Relaxed surfaces of FeTi4S8 (C2/m)

Miller indices refer to the conventional cell with roughly a = 11.4 Å, b = 6.8 Å, c = 8.2 Å, beta = 133.9°. A slab's termination, or an adsorbate's site, needn't be the most stable one. Unless it was free, the lattice is the bulk crystal's, which may come from another functional.

A (20-1) slab (4 Fe, 32 S and 16 Ti atoms, net moment 9.4 μB), relaxed in r2SCAN:
52
Lattice="6.8542 0 0 -0.0252 11.8864 0 0 0 26.2099" pbc="T T F"
Fe 0.016 0.015 7.938
S 0.037 2.079 8.736
S 1.784 10.883 8.747
S 3.453 2.007 8.803
S 1.743 4.989 8.843
S 5.159 4.99 8.779
S 0.019 7.936 8.789
S 3.455 7.922 8.788
S 5.096 10.876 8.817
Ti 1.768 3.007 10.217
Ti 5.132 3.05 10.2
Ti -0.009 5.973 10.192
Ti 3.477 5.971 10.202
Ti 5.16 8.82 10.225
Ti 1.748 8.862 10.206
Ti 3.419 0.095 10.255
Ti 0.073 0.03 10.365
S 0.029 3.984 11.637
S 5.169 6.936 11.644
S 3.444 9.926 11.618
S 5.17 1.044 11.659
S 1.774 1.055 11.665
S 3.464 4.006 11.663
S 1.739 6.949 11.657
S 0.028 9.891 11.652
Fe 5.17 3.022 13.097
Fe 1.765 8.926 13.113
S 3.471 7.942 14.546
S 5.161 10.892 14.545
S 3.491 2.022 14.592
S 0.052 2.056 14.558
S 1.766 5.012 14.566
S 5.195 4.999 14.553
S 0.052 7.963 14.573
S 1.765 10.904 14.551
Ti 0.032 0.031 15.845
Ti 1.775 3.128 15.984
Ti 5.187 3.086 16.004
Ti 0.089 5.975 16.018
Ti 3.458 5.977 16.008
Ti 1.803 8.898 16.01
Ti 5.167 8.941 15.993
Ti 3.516 11.852 15.955
S 1.839 1.072 17.393
S 0.062 4.012 17.421
S 3.48 4.026 17.422
S 1.776 6.957 17.431
S 5.191 6.959 17.366
S 3.482 9.94 17.406
S 5.151 1.065 17.462
S 0.044 9.869 17.474
Fe 0.09 0.046 18.272

A (20-1) slab (2 Fe, 16 S and 8 Ti atoms, net moment 4.6 μB), relaxed in r2SCAN with the first 13 atoms held:
26
Lattice="6.8542 0 0 -3.4145 5.9432 0 0 0 24.7726" pbc="T T F"
Ti 6.794 0.035 10.249
Ti 3.434 0.073 10.227
Ti 5.087 2.929 10.227
Ti 1.727 2.968 10.206
S -0.019 3.978 11.61
S 1.691 1.02 11.668
S 5.107 1.011 11.664
S 3.398 3.969 11.668
Fe 1.667 3.002 13.105
S -0.064 2.036 14.542
S -1.773 4.993 14.546
S 1.643 4.985 14.542
S 3.353 2.026 14.6
Fe 6.85 0.003 7.858
S -0.024 2.053 8.713
S 1.648 4.941 8.713
S 3.41 1.993 8.778
S -1.67 4.934 8.771
Ti 3.305 0.019 16.01
Ti 6.807 0.027 15.982
Ti 1.636 3.02 15.998
Ti 5.07 3.068 16.01
S 5.069 1.033 17.325
S 1.629 1.027 17.399
S -0.075 4.01 17.413
S 3.36 4.019 17.399

A (31-2) slab (4 Fe, 32 S and 16 Ti atoms, net moment 9.3 μB), relaxed in r2SCAN:
52
Lattice="6.8542 0 0 -1.7476 10.6367 0 0 0 27.3142" pbc="T T F"
S 5.125 10.141 7.357
S 1.692 10.165 7.42
S 3.443 2.675 8.116
Ti 1.669 0.988 8.274
Ti 5.216 0.97 8.271
S 0.011 2.579 8.476
S 3.409 7.346 8.857
S -0.018 7.427 8.875
Fe 3.441 4.806 9.081
Ti 1.672 8.952 9.563
Ti 5.139 8.957 9.561
S 1.734 0.009 10.349
S 3.399 10.627 10.338
S 1.672 4.926 10.538
S 5.148 4.95 10.604
Ti 0.009 6.589 11.185
Ti 3.376 6.572 11.214
S 1.687 8.184 11.832
S 5.12 8.189 11.845
Fe 5.108 10.615 12.094
S -0.027 2.425 12.193
S 3.411 2.449 12.173
Ti 1.715 4.039 12.835
Ti 5.096 3.999 12.902
S -0.02 5.665 13.452
S 3.4 5.681 13.494
S 3.374 10.594 13.82
S -0.061 10.61 13.862
Ti 3.425 1.64 14.412
Ti -0.048 1.6 14.479
S 1.694 3.214 15.121
S 5.111 3.189 15.141
Fe 1.666 5.66 15.22
S 1.653 8.087 15.469
S 5.087 8.091 15.482
Ti -0.09 9.686 16.129
Ti 3.398 9.703 16.1
S 3.373 0.688 16.71
S -0.005 0.712 16.777
S -0.068 5.63 16.965
S 3.374 5.648 16.976
Ti 1.635 7.318 17.754
Ti 5.101 7.324 17.751
Fe 5.081 0.833 18.233
S -0.063 8.849 18.439
S 3.365 8.929 18.458
S 1.656 3.06 18.838
Ti -0.002 4.651 19.04
Ti 3.305 4.668 19.043
S 5.078 2.963 19.198
S 5.081 6.11 19.894
S 1.649 6.134 19.957

A (11-1) slab (2 Fe, 16 S and 8 Ti atoms, net moment 4.3 μB), relaxed in r2SCAN:
26
Lattice="6.7016 0 0 -1.7049 6.6388 0 0 0 23.0826" pbc="T T F"
S -0.36 5.292 7.204
S 0.43 1.859 7.277
Ti 2.411 0.686 7.832
S 3.591 2.76 7.781
S 2.777 6.015 7.768
Ti 1.499 3.907 7.913
Fe 4.956 6.611 8.736
S 2.086 0.559 10.087
S 1.241 3.863 10.134
Ti 3.408 2.686 10.281
Ti 2.527 5.95 10.294
S 5.463 1.412 10.41
S 4.643 4.755 10.391
S 3.051 2.579 12.673
S 2.167 5.875 12.692
Ti 5.107 1.305 12.802
Ti 4.283 4.68 12.789
S 0.572 0.128 12.949
S -0.273 3.432 12.995
Fe 1.854 4.019 14.346
Ti 0.314 0.084 15.169
S 4.924 1.231 15.301
Ti -0.598 3.305 15.251
S 4.033 4.615 15.314
S 1.383 2.132 15.805
S 0.468 5.338 15.878
